Relaxed point defects in Sb3Se8Ga8 (P-3)

Each is one defect in a periodic cell, named by the atoms that it adds and removes. Nearby atoms may have rearranged, and its site needn't be the most stable one. Unless it was free, the lattice is the bulk crystal's, which may come from another functional.

One interstitial Ga atom (Ga49Sb18Se48, charge -1), loosely relaxed in r2SCAN+rVV10:
115
Lattice="11.1612 6.4439 0 0 12.8879 0 0 0 21.6737" pbc="T T T"
Sb 6.485 5.924 0.075
Sb 6.517 14.512 0.646
Sb 2.996 3.707 0.664
Sb 2.968 8.027 0.697
Sb 10.265 7.892 0.814
Sb 10.514 12.324 0.776
Sb 6.731 10.224 0.908
Sb 2.922 12.181 0.859
Sb 10.236 16.631 0.929
Ga 5.686 4.026 1.88
Se 3.693 2.324 4.38
Se 1.829 5.569 4.385
Se 5.549 5.597 4.443
Se 9.272 5.566 4.396
Se 3.714 8.792 4.436
Se 7.424 8.771 4.433
Se 11.147 8.796 4.427
Se 1.804 11.998 4.449
Se 5.542 12 4.407
Se 9.247 11.998 4.423
Se 7.429 15.23 4.423
Se 11.143 15.207 4.415
Ga 1.846 1.268 5.602
Ga 3.68 4.472 5.559
Ga 7.424 4.5 5.592
Ga 1.849 7.708 5.591
Ga 9.29 7.701 5.598
Ga 3.688 10.931 5.605
Ga 7.392 10.917 5.6
Ga 11.134 10.946 5.584
Ga 9.28 14.146 5.598
Ga 5.551 14.151 5.574
Ga 11.108 17.355 5.597
Ga 5.573 7.736 5.651
Ga 1.818 1.255 8.025
Ga 3.678 4.47 7.998
Ga 7.401 4.49 8.018
Ga 1.831 7.701 8.025
Ga 9.264 7.697 8.028
Ga 3.677 10.922 8.035
Ga 7.393 10.909 8.031
Ga 11.12 10.929 8.016
Ga 5.533 14.141 8.007
Ga 9.267 14.14 8.025
Ga 11.107 17.352 8.026
Ga 5.54 7.732 8.068
Se 3.683 2.33 9.198
Se 1.826 5.547 9.193
Se 5.528 5.548 9.192
Se 9.256 5.551 9.212
Se 3.664 8.784 9.238
Se 7.418 8.774 9.237
Se 11.122 8.782 9.201
Se 1.806 11.992 9.201
Se 5.538 12.002 9.206
Se 9.256 11.991 9.201
Se 7.396 15.218 9.185
Se 11.124 15.205 9.21
Se 1.743 1.09 12.526
Se 3.588 4.314 12.509
Se 7.334 4.308 12.509
Se 1.746 7.544 12.502
Se 5.47 7.529 12.524
Se 9.183 7.542 12.526
Se 3.608 10.763 12.513
Se 7.312 10.758 12.525
Se 11.039 10.757 12.504
Se 5.469 13.98 12.517
Se 9.177 13.967 12.528
Se 11.03 17.204 12.508
Ga 3.609 2.167 13.691
Ga 1.728 5.397 13.685
Ga 5.464 5.366 13.679
Ga 9.18 5.392 13.705
Ga 3.605 8.613 13.689
Ga 7.322 8.612 13.707
Ga 11.044 8.617 13.7
Ga 1.735 11.819 13.688
Ga 5.457 11.836 13.712
Ga 9.182 11.814 13.702
Ga 7.32 15.055 13.703
Ga 11.043 15.052 13.682
Ga 3.602 2.157 16.12
Ga 1.723 5.393 16.115
Ga 5.46 5.357 16.105
Ga 9.183 5.381 16.138
Ga 3.596 8.607 16.117
Ga 7.323 8.601 16.138
Ga 11.039 8.61 16.13
Ga 1.737 11.807 16.116
Ga 5.455 11.822 16.143
Ga 9.178 11.805 16.133
Ga 7.315 15.043 16.133
Ga 11.04 15.058 16.111
Se 1.741 1.073 17.273
Se 3.581 4.315 17.281
Se 7.323 4.305 17.309
Se 1.735 7.541 17.294
Se 5.453 7.501 17.272
Se 9.183 7.535 17.315
Se 3.591 10.746 17.309
Se 7.313 10.747 17.326
Se 11.047 10.752 17.319
Se 5.457 13.974 17.317
Se 9.186 13.961 17.278
Se 11.038 17.192 17.311
Sb 5.311 3.549 20.52
Sb 5.178 8.802 20.63
Sb 9.258 5.774 20.765
Sb 1.775 5.912 20.785
Sb 5.209 11.869 20.792
Sb 1.598 1.367 20.985
Sb 1.528 10.158 21.028
Sb 9.174 10.164 20.971
Sb 9.12 14.511 21.006

One interstitial Ga atom (Ga49Sb18Se48, charge -3), loosely relaxed in r2SCAN+rVV10:
115
Lattice="11.1612 6.4439 0 0 12.8879 0 0 0 21.6737" pbc="T T T"
Sb 2.584 8.608 0.739
Sb 6.418 10.734 0.708
Sb 10.038 12.992 0.673
Sb 10.139 17.177 0.727
Sb 2.632 4.341 0.847
Sb 6.369 6.448 0.788
Sb 10.042 8.634 0.751
Sb 6.322 14.978 0.806
Sb 2.707 12.895 0.888
Se 4.105 14.989 2.671
Se 5.529 11.629 4.234
Se 7.605 15.113 4.219
Se 1.782 5.397 4.426
Se 5.544 5.409 4.398
Se 11.119 8.595 4.433
Se 1.761 11.738 4.387
Se 7.408 8.601 4.477
Ga 5.392 14.074 4.522
Se 11.115 15.009 4.479
Se 9.255 5.4 4.556
Se 3.679 8.566 4.583
Se 9.249 11.789 4.56
Ga 7.332 4.248 5.6
Ga 3.666 10.811 5.616
Ga 0.011 4.259 5.67
Ga 3.681 4.438 5.653
Ga 1.781 7.48 5.677
Ga 5.587 7.479 5.665
Ga 9.283 7.58 5.664
Ga 7.318 10.773 5.663
Ga 1.709 13.833 5.658
Ga 9.205 13.974 5.663
Ga 11.129 17.15 5.652
Ga 3.76 14.976 5.982
Ga 6.101 13.629 7.426
Ga 1.546 0.952 8.078
Ga 3.621 4.581 8.075
Ga 1.768 7.49 8.106
Ga 5.564 7.471 8.095
Ga 9.261 7.576 8.095
Ga 7.278 10.733 8.101
Ga 11.138 10.728 8.12
Ga 3.693 10.814 8.072
Ga 9.211 14.038 8.099
Ga 7.335 17.115 8.06
Ga 11.147 17.177 8.084
Se 3.704 15.009 8.604
Se 9.237 5.376 9.166
Se 3.671 8.594 9.175
Se 9.206 11.825 9.173
Se 7.383 8.588 9.285
Se 5.489 11.814 9.317
Se 11.104 15.048 9.287
Se 7.383 15.06 9.307
Se 1.723 5.42 9.411
Se 5.584 5.378 9.354
Se 11.039 8.639 9.401
Se 1.81 11.742 9.358
Se 3.691 4.284 12.525
Se 7.427 4.295 12.515
Se 5.559 7.503 12.533
Se 9.289 7.516 12.54
Se 3.699 10.731 12.52
Se 7.406 10.738 12.513
Se 11.145 10.736 12.529
Se 1.853 13.947 12.53
Se 9.286 13.939 12.54
Se 5.558 13.975 12.52
Se 11.123 17.184 12.549
Se 1.848 7.529 12.554
Ga 3.701 2.143 13.708
Ga 5.563 5.347 13.696
Ga 1.837 5.371 13.707
Ga 9.262 5.373 13.72
Ga 3.718 8.598 13.715
Ga 7.419 8.594 13.687
Ga 11.158 8.591 13.701
Ga 1.842 11.794 13.71
Ga 5.549 11.823 13.686
Ga 9.272 11.782 13.7
Ga 7.429 15.04 13.695
Ga 11.133 15.033 13.718
Ga 0.003 2.149 16.129
Ga 3.701 2.147 16.133
Ga 5.563 5.337 16.126
Ga 1.837 5.377 16.134
Ga 9.267 5.371 16.142
Ga 3.72 8.601 16.136
Ga 7.419 8.593 16.111
Ga 1.83 11.789 16.14
Ga 5.542 11.821 16.115
Ga 9.275 11.789 16.122
Ga 7.439 15.035 16.126
Ga 11.134 15.036 16.144
Se 3.686 4.293 17.314
Se 7.42 4.285 17.334
Se 1.856 7.534 17.302
Se 5.577 7.487 17.29
Se 9.29 7.54 17.293
Se 3.706 10.742 17.329
Se 7.392 10.736 17.296
Se 11.145 10.735 17.319
Se 1.852 13.938 17.31
Se 9.284 13.925 17.305
Se 5.574 13.973 17.296
Se 11.116 17.184 17.326
Sb 8.938 15.15 20.718
Sb 1.427 10.75 20.811
Sb 8.882 10.788 20.799
Sb 5.12 4.29 20.941
Sb 1.389 6.442 20.852
Sb 8.84 6.443 20.889
Sb 5.102 8.586 20.896
Sb 5.077 12.857 20.871
Sb 1.439 2.155 20.99

One interstitial Sb atom (Ga48Sb19Se48, charge +1), relaxed in r2SCAN+rVV10:
115
Lattice="11.1612 6.4439 0 0 12.8879 0 0 0 21.6737" pbc="T T T"
Sb 3.072 3.506 0.513
Sb 6.729 14.318 0.579
Sb 6.732 10.137 0.838
Sb 10.571 12.215 0.812
Sb 10.494 16.593 0.847
Sb 3.084 7.698 0.884
Sb 3.1 12.034 0.889
Sb 10.271 7.888 1.02
Sb 5.617 4.264 1.74
Se 3.674 2.313 4.392
Se 1.808 5.558 4.374
Se 9.25 5.559 4.387
Se 3.676 8.811 4.418
Se 7.405 8.772 4.401
Se 11.125 8.798 4.446
Se 1.782 11.998 4.414
Se 5.528 12.007 4.39
Se 9.232 11.993 4.41
Se 7.414 15.219 4.429
Se 11.116 15.202 4.401
Se 5.523 5.579 4.519
Ga 1.814 1.25 5.602
Ga 3.618 4.448 5.593
Ga 7.437 4.472 5.614
Ga 1.82 7.702 5.58
Ga 9.253 7.697 5.596
Ga 5.536 7.779 5.62
Ga 7.377 10.921 5.591
Ga 3.665 10.957 5.594
Ga 11.11 10.953 5.597
Ga 5.54 14.142 5.589
Ga 9.264 14.132 5.604
Ga 11.095 17.352 5.589
Ga 1.81 1.252 8.029
Ga 3.658 4.465 8.024
Ga 7.395 4.478 8.04
Ga 1.81 7.685 8.014
Ga 5.525 7.706 8.045
Ga 9.244 7.681 8.025
Ga 3.66 10.932 8.024
Ga 7.381 10.912 8.022
Ga 11.105 10.937 8.027
Ga 5.526 14.133 8.019
Ga 9.253 14.131 8.03
Ga 11.097 17.351 8.021
Se 3.672 2.322 9.201
Se 1.81 5.547 9.203
Se 5.518 5.547 9.188
Se 9.251 5.541 9.215
Se 3.655 8.78 9.194
Se 7.392 8.767 9.204
Se 11.101 8.777 9.179
Se 1.792 11.991 9.196
Se 5.525 11.99 9.2
Se 9.236 11.988 9.205
Se 7.385 15.21 9.191
Se 11.115 15.204 9.195
Se 1.69 1.141 12.543
Se 3.544 4.364 12.521
Se 7.293 4.367 12.513
Se 1.698 7.587 12.521
Se 5.413 7.59 12.543
Se 9.14 7.594 12.533
Se 3.562 10.814 12.533
Se 7.271 10.812 12.521
Se 11.004 10.814 12.529
Se 5.41 14.023 12.527
Se 9.136 14.02 12.538
Se 11 17.252 12.525
Ga 3.556 2.218 13.698
Ga 1.694 5.449 13.711
Ga 5.417 5.419 13.677
Ga 9.144 5.445 13.703
Ga 3.546 8.667 13.707
Ga 7.278 8.67 13.701
Ga 10.995 8.672 13.712
Ga 1.695 11.873 13.709
Ga 5.419 11.881 13.716
Ga 9.133 11.863 13.705
Ga 7.27 15.107 13.686
Ga 11 15.102 13.695
Ga 3.554 2.213 16.125
Ga 1.682 5.449 16.145
Ga 5.417 5.397 16.101
Ga 9.146 5.446 16.134
Ga 3.541 8.668 16.138
Ga 7.281 8.668 16.13
Ga 10.997 8.677 16.144
Ga 9.127 11.844 16.133
Ga 1.694 11.855 16.139
Ga 7.271 15.104 16.112
Ga 10.999 15.094 16.122
Ga 5.41 11.868 16.151
Se 1.699 1.131 17.293
Se 3.55 4.361 17.311
Se 7.289 4.359 17.309
Se 5.415 7.548 17.253
Se 1.69 7.593 17.332
Se 9.134 7.595 17.322
Se 3.553 10.804 17.344
Se 7.266 10.796 17.345
Se 10.999 10.814 17.344
Se 5.417 14.035 17.31
Se 9.126 14.01 17.266
Se 10.987 17.231 17.318
Sb 5.449 3.421 20.438
Sb 10.02 5.886 20.622
Sb 1.832 5.753 20.81
Sb 5.293 8.259 20.777
Sb 5.427 12.091 20.793
Sb 9.368 14.412 20.938
Sb 1.429 0.987 21.029
Sb 9.26 10.055 21.009
Sb 1.852 9.885 21.086
Sb 6.885 5.831 21.431

One interstitial Sb atom (Ga48Sb19Se48, charge -1), loosely relaxed in r2SCAN+rVV10:
115
Lattice="11.1612 6.4439 0 0 12.8879 0 0 0 21.6737" pbc="T T T"
Sb 3.088 8.698 0.746
Sb 2.543 12.993 0.723
Sb 6.924 10.679 0.812
Sb 6.638 14.882 0.8
Sb 3.147 4.283 0.945
Sb 6.759 6.316 0.905
Sb 10.437 16.901 0.87
Sb 10.598 12.781 1.031
Sb 10.497 7.504 1.224
Se 3.645 2.159 4.394
Se 1.766 5.397 4.427
Se 5.483 5.371 4.423
Se 9.211 5.389 4.396
Se 7.353 8.607 4.381
Se 1.765 11.824 4.389
Se 5.49 11.833 4.39
Se 9.198 11.817 4.442
Se 11.084 15.041 4.412
Se 3.651 8.602 4.456
Se 11.099 8.64 4.467
Se 7.378 15.049 4.456
Ga 1.8 1.077 5.587
Ga 3.623 4.298 5.591
Ga 7.364 4.322 5.597
Ga 1.776 7.536 5.609
Ga 5.524 7.524 5.596
Ga 9.207 7.539 5.57
Ga 7.33 10.738 5.59
Ga 3.632 10.773 5.584
Ga 11.077 10.783 5.631
Ga 5.493 13.97 5.586
Ga 9.236 13.966 5.613
Ga 11.071 17.197 5.574
Ga 1.796 1.07 8.016
Ga 3.62 4.299 8.022
Ga 7.359 4.316 8.022
Ga 1.775 7.535 8.036
Ga 5.515 7.52 8.023
Ga 9.214 7.537 8.004
Ga 7.334 10.743 8.022
Ga 3.638 10.763 8.014
Ga 5.493 13.974 8.017
Ga 9.233 13.964 8.037
Ga 11.069 17.194 8.009
Ga 11.08 10.769 8.051
Se 3.638 2.155 9.21
Se 1.78 5.391 9.224
Se 5.486 5.37 9.199
Se 9.217 5.392 9.194
Se 3.651 8.61 9.186
Se 7.363 8.601 9.211
Se 11.089 8.596 9.18
Se 1.769 11.813 9.2
Se 5.488 11.833 9.21
Se 9.196 11.815 9.213
Se 7.36 15.047 9.189
Se 11.079 15.056 9.216
Se 1.744 1.037 12.537
Se 3.591 4.271 12.52
Se 7.321 4.267 12.488
Se 1.745 7.508 12.514
Se 5.454 7.487 12.514
Se 9.179 7.505 12.517
Se 3.612 10.724 12.524
Se 7.306 10.73 12.516
Se 11.041 10.719 12.52
Se 5.455 13.945 12.533
Se 9.178 13.93 12.53
Se 11.04 17.165 12.503
Ga 3.594 2.131 13.717
Ga 5.467 5.333 13.685
Ga 9.172 5.344 13.676
Ga 1.737 5.361 13.695
Ga 3.603 8.577 13.7
Ga 7.308 8.579 13.683
Ga 11.043 8.571 13.7
Ga 1.739 11.771 13.707
Ga 5.459 11.804 13.726
Ga 9.175 11.777 13.708
Ga 7.319 15.024 13.7
Ga 11.039 15.022 13.688
Ga 3.596 2.126 16.148
Ga 5.459 5.329 16.115
Ga 9.165 5.341 16.103
Ga 1.742 5.365 16.124
Ga 3.599 8.579 16.132
Ga 7.299 8.575 16.109
Ga 11.032 8.567 16.129
Ga 1.738 11.758 16.139
Ga 9.171 11.773 16.139
Ga 7.313 15.019 16.13
Ga 11.027 15.02 16.117
Ga 5.462 11.802 16.162
Se 1.726 1.023 17.294
Se 3.592 4.288 17.308
Se 7.324 4.274 17.31
Se 1.731 7.515 17.298
Se 5.453 7.473 17.285
Se 9.155 7.491 17.267
Se 3.608 10.713 17.334
Se 7.315 10.703 17.333
Se 11.054 10.719 17.299
Se 9.176 13.929 17.286
Se 5.461 13.956 17.33
Se 11.015 17.16 17.307
Sb 10.819 8.827 20.466
Sb 2.562 2.365 20.565
Sb 9.222 11.269 20.71
Sb 1.624 10.708 20.833
Sb 5.494 4.26 20.973
Sb 9.092 5.969 20.962
Sb 5.663 8.536 20.966
Sb 5.436 12.704 21.007
Sb 1.856 6.41 21.062
Sb 9.215 14.716 21.072

One interstitial Sb atom (Ga48Sb19Se48, charge -3), loosely relaxed in r2SCAN+rVV10:
115
Lattice="11.1612 6.4439 0 0 12.8879 0 0 0 21.6737" pbc="T T T"
Sb 2.342 13.39 0.528
Sb 2.316 4.71 0.587
Sb 9.912 8.997 0.702
Sb 2.31 9.063 0.753
Sb 6.085 11.103 0.809
Sb 9.792 13.26 0.803
Sb 6.062 15.44 0.803
Sb 9.898 17.511 0.753
Sb 6.062 6.861 0.87
Se 3.349 11.235 2.514
Sb 1.07 12.099 3.267
Se 1.898 5.251 4.501
Se 5.561 5.281 4.529
Se 0.059 8.389 4.49
Se 3.756 8.526 4.53
Se 7.43 8.527 4.53
Se 9.308 11.711 4.522
Se 3.824 14.899 4.453
Se 7.526 14.964 4.481
Se 0.009 2.14 4.569
Se 5.724 11.721 4.631
Se 9.223 18.186 4.553
Ga 0.282 10.691 5.373
Ga 1.986 13.476 5.373
Ga 3.439 10.931 5.51
Ga 3.729 4.128 5.653
Ga 0.018 4.249 5.693
Ga 1.965 7.396 5.673
Ga 5.56 7.465 5.715
Ga 9.311 7.467 5.652
Ga 5.685 13.874 5.672
Ga 9.345 13.852 5.671
Ga 7.415 17.086 5.68
Ga 7.497 10.634 5.788
Ga 0.19 10.666 7.862
Ga 1.936 13.705 7.855
Ga 3.947 10.514 7.957
Ga 3.769 4.148 8.08
Ga 0.071 4.209 8.104
Ga 1.965 7.392 8.106
Ga 9.338 7.428 8.066
Ga 5.669 13.848 8.103
Ga 9.357 13.844 8.098
Ga 7.494 17.052 8.09
Ga 5.605 7.408 8.15
Ga 7.513 10.633 8.206
Se 0.122 1.996 9.142
Se 9.432 18.115 9.128
Se 0.074 8.538 9.161
Se 1.975 11.655 9.19
Se 3.721 14.863 9.181
Se 1.936 5.243 9.296
Se 5.634 5.216 9.28
Se 7.497 8.452 9.336
Se 9.403 11.72 9.339
Se 7.518 14.933 9.306
Se 3.77 8.411 9.393
Se 5.685 11.752 9.358
Se 1.796 1.049 12.501
Se 3.653 4.285 12.526
Se 7.373 4.288 12.506
Se 1.807 7.505 12.525
Se 5.525 7.486 12.521
Se 9.249 7.511 12.527
Se 3.655 10.728 12.483
Se 7.372 10.715 12.519
Se 11.095 10.725 12.532
Se 9.239 13.936 12.506
Se 5.527 13.956 12.529
Se 11.088 17.163 12.515
Ga 3.645 2.13 13.681
Ga 5.516 5.345 13.707
Ga 1.791 5.359 13.705
Ga 9.228 5.359 13.685
Ga 3.674 8.595 13.679
Ga 7.374 8.57 13.696
Ga 11.115 8.576 13.703
Ga 1.797 11.789 13.675
Ga 5.504 11.792 13.676
Ga 9.223 11.797 13.698
Ga 7.397 15.034 13.689
Ga 11.093 15.01 13.684
Ga 3.634 2.135 16.105
Ga 5.503 5.335 16.137
Ga 1.764 5.367 16.133
Ga 9.213 5.371 16.112
Ga 3.664 8.595 16.109
Ga 7.37 8.574 16.124
Ga 11.111 8.599 16.132
Ga 1.784 11.791 16.106
Ga 5.49 11.804 16.104
Ga 9.233 11.793 16.126
Ga 7.402 15.038 16.118
Ga 11.079 15.008 16.111
Se 1.797 1.038 17.304
Se 3.619 4.274 17.304
Se 7.375 4.29 17.326
Se 1.808 7.53 17.287
Se 5.51 7.489 17.301
Se 9.25 7.519 17.298
Se 3.642 10.736 17.313
Se 7.346 10.73 17.288
Se 11.082 10.736 17.334
Se 9.236 13.933 17.319
Se 5.522 13.97 17.257
Se 11.067 17.165 17.27
Sb 1.075 2.687 20.587
Sb 0.974 6.815 20.756
Sb 1.136 11.158 20.753
Sb 4.912 4.735 20.881
Sb 4.839 8.978 20.912
Sb 8.57 11.149 20.901
Sb 4.968 13.277 20.857
Sb 8.515 15.363 20.896
Sb 8.549 6.809 20.977

One interstitial Sb atom (Ga48Sb19Se48, charge -2, atomic moments summing to 0.6 μB), loosely relaxed in r2SCAN+rVV10:
115
Lattice="11.1612 6.4439 0 0 12.8879 0 0 0 21.6737" pbc="T T T"
Sb 2.322 4.707 0.628
Sb 2.32 13.406 0.578
Sb 9.871 9.008 0.724
Sb 2.298 9.02 0.761
Sb 6.083 11.117 0.794
Sb 9.779 13.267 0.831
Sb 6.05 15.456 0.809
Sb 9.855 17.533 0.773
Sb 6.05 6.876 0.86
Se 3.408 11.248 2.614
Sb 1.154 12.095 3.42
Se 3.833 14.923 4.434
Se 1.897 5.23 4.486
Se 5.596 5.255 4.495
Se 0.052 8.383 4.46
Se 3.779 8.419 4.491
Se 7.459 8.513 4.486
Se 9.332 11.712 4.503
Se 7.532 14.96 4.466
Se 11.146 8.606 4.565
Se 5.774 11.725 4.648
Se 9.251 18.168 4.571
Ga 0.25 10.641 5.425
Ga 3.533 10.788 5.376
Ga 1.936 13.66 5.407
Ga 3.749 4.146 5.646
Ga 0.025 4.267 5.713
Ga 1.938 7.369 5.651
Ga 5.62 7.415 5.679
Ga 9.306 7.452 5.664
Ga 9.346 13.849 5.665
Ga 5.688 13.896 5.665
Ga 7.43 17.067 5.688
Ga 7.555 10.605 5.771
Ga 0.13 10.646 7.894
Ga 3.787 10.611 7.896
Ga 1.929 13.776 7.883
Ga 0.053 4.23 8.125
Ga 3.759 4.172 8.076
Ga 1.924 7.395 8.076
Ga 5.626 7.408 8.11
Ga 9.32 7.435 8.078
Ga 5.652 13.882 8.085
Ga 9.339 13.853 8.095
Ga 7.468 17.054 8.101
Ga 7.529 10.611 8.179
Se 9.402 18.123 9.147
Se 0.1 2.012 9.158
Se 0.057 8.526 9.185
Se 1.931 11.694 9.179
Se 5.621 11.719 9.222
Se 3.723 14.892 9.198
Se 5.613 5.243 9.279
Se 1.93 5.268 9.294
Se 3.762 8.489 9.253
Se 7.481 8.455 9.341
Se 9.37 11.733 9.342
Se 7.498 14.929 9.311
Se 3.66 4.275 12.526
Se 7.381 4.282 12.504
Se 1.816 7.504 12.525
Se 5.524 7.481 12.516
Se 9.257 7.503 12.525
Se 3.66 10.721 12.488
Se 7.375 10.712 12.513
Se 11.104 10.717 12.528
Se 1.804 13.927 12.506
Se 5.534 13.946 12.526
Se 9.25 13.932 12.511
Se 11.096 17.157 12.516
Ga 3.655 2.12 13.682
Ga 5.522 5.339 13.704
Ga 1.799 5.355 13.699
Ga 9.236 5.35 13.686
Ga 3.681 8.588 13.687
Ga 7.379 8.563 13.686
Ga 11.123 8.57 13.702
Ga 1.802 11.781 13.684
Ga 5.51 11.787 13.679
Ga 9.231 11.787 13.694
Ga 7.402 15.028 13.687
Ga 11.102 15.008 13.688
Ga 3.647 2.125 16.108
Ga 5.513 5.332 16.136
Ga 1.78 5.357 16.128
Ga 9.222 5.36 16.114
Ga 3.676 8.591 16.117
Ga 7.378 8.567 16.116
Ga 11.12 8.59 16.13
Ga 1.794 11.786 16.117
Ga 5.502 11.797 16.108
Ga 9.239 11.785 16.124
Ga 7.408 15.034 16.116
Ga 11.094 15.004 16.116
Se 3.632 4.266 17.301
Se 7.382 4.283 17.325
Se 1.82 7.518 17.286
Se 5.523 7.484 17.303
Se 9.257 7.513 17.291
Se 3.653 10.731 17.319
Se 7.358 10.719 17.287
Se 11.092 10.73 17.325
Se 1.806 13.924 17.308
Se 9.245 13.928 17.312
Se 5.534 13.961 17.26
Se 11.077 17.159 17.279
Sb 1.06 2.674 20.64
Sb 0.978 6.82 20.796
Sb 1.123 11.156 20.809
Sb 4.897 4.747 20.882
Sb 4.819 8.99 20.909
Sb 8.573 11.167 20.891
Sb 4.922 13.294 20.872
Sb 8.525 15.387 20.912
Sb 8.532 6.825 20.963

One interstitial Se atom (Ga48Sb18Se49, charge -2), relaxed in r2SCAN+rVV10:
115
Lattice="11.1612 6.4439 0 0 12.8879 0 0 0 21.6737" pbc="T T T"
Sb 6.277 10.746 0.597
Sb 9.828 12.962 0.554
Sb 6.232 14.919 0.566
Sb 6.234 6.417 0.729
Sb 2.436 8.577 0.725
Sb 9.913 8.552 0.696
Sb 2.457 12.853 0.681
Sb 9.976 17.234 0.688
Sb 2.46 4.21 0.757
Se 0.02 0.059 2.194
Se 0.004 2.214 4.442
Se 3.728 2.159 4.42
Se 9.256 5.359 4.417
Se 0.002 8.587 4.424
Se 7.432 8.6 4.42
Se 1.904 11.787 4.428
Se 5.579 11.821 4.447
Se 9.305 11.817 4.446
Se 7.443 15.043 4.442
Se 1.854 5.391 4.463
Se 5.572 5.358 4.459
Se 3.737 8.597 4.454
Ga 1.856 1.072 5.564
Ga 3.713 4.295 5.619
Ga 1.866 7.534 5.618
Ga 5.588 7.515 5.615
Ga 9.309 7.52 5.567
Ga 7.442 10.745 5.606
Ga 5.585 13.971 5.608
Ga 9.3 13.965 5.609
Ga 11.157 17.2 5.561
Ga 3.731 10.741 5.658
Ga 11.16 10.761 5.669
Ga 7.442 17.183 5.657
Ga 5.586 7.512 8.049
Ga 9.302 7.528 8.003
Ga 7.438 10.743 8.042
Ga 1.868 13.959 8.001
Ga 5.585 13.971 8.043
Ga 9.303 13.958 8.045
Ga 11.154 17.187 7.999
Ga 3.709 4.298 8.053
Ga 7.415 4.281 8.073
Ga 1.865 7.532 8.052
Ga 3.749 10.729 8.073
Ga 11.159 10.783 8.082
Se 0.01 2.145 9.194
Se 3.712 2.144 9.219
Se 5.562 5.371 9.248
Se 9.304 5.384 9.197
Se 3.731 8.582 9.248
Se 7.45 8.592 9.218
Se 1.849 11.814 9.196
Se 5.594 11.831 9.243
Se 7.446 15.02 9.248
Se 11.159 15.052 9.216
Se 1.869 5.394 9.255
Se 9.279 11.823 9.255
Se 3.707 4.298 12.502
Se 1.868 7.525 12.502
Se 5.581 7.504 12.5
Se 9.309 7.526 12.49
Se 3.721 10.74 12.486
Se 7.422 10.742 12.502
Se 11.159 10.739 12.484
Se 1.865 13.947 12.492
Se 9.306 13.941 12.506
Se 5.594 13.972 12.507
Se 7.442 17.178 12.483
Se 11.148 17.182 12.495
Ga 3.718 2.146 13.669
Ga 0.012 2.152 13.669
Ga 1.845 5.376 13.678
Ga 5.582 5.353 13.675
Ga 9.287 5.378 13.669
Ga 3.731 8.599 13.679
Ga 7.44 8.589 13.667
Ga 1.857 11.797 13.671
Ga 5.564 11.824 13.688
Ga 9.295 11.788 13.685
Ga 7.461 15.042 13.689
Ga 11.16 15.034 13.672
Ga 0.02 2.159 16.098
Ga 1.842 5.378 16.109
Ga 5.579 5.352 16.105
Ga 9.276 5.381 16.097
Ga 3.731 8.597 16.11
Ga 7.437 8.594 16.088
Ga 1.861 11.79 16.099
Ga 5.564 11.824 16.119
Ga 9.296 11.789 16.116
Ga 3.721 15.034 16.089
Ga 7.457 15.044 16.12
Ga 11.154 15.03 16.094
Se 0.003 4.291 17.305
Se 3.699 4.294 17.268
Se 7.437 4.301 17.305
Se 1.866 7.535 17.276
Se 5.592 7.498 17.27
Se 9.316 7.537 17.258
Se 3.717 10.735 17.305
Se 7.412 10.728 17.279
Se 1.87 13.936 17.261
Se 9.318 13.935 17.28
Se 5.585 13.988 17.277
Se 11.134 17.187 17.257
Sb 8.683 10.84 20.639
Sb 5.044 12.808 20.649
Sb 8.621 15.064 20.625
Sb 1.233 2.148 20.806
Sb 8.656 6.428 20.801
Sb 1.276 10.702 20.786
Sb 4.944 4.279 20.887
Sb 1.256 6.379 20.884
Sb 4.943 8.561 20.885
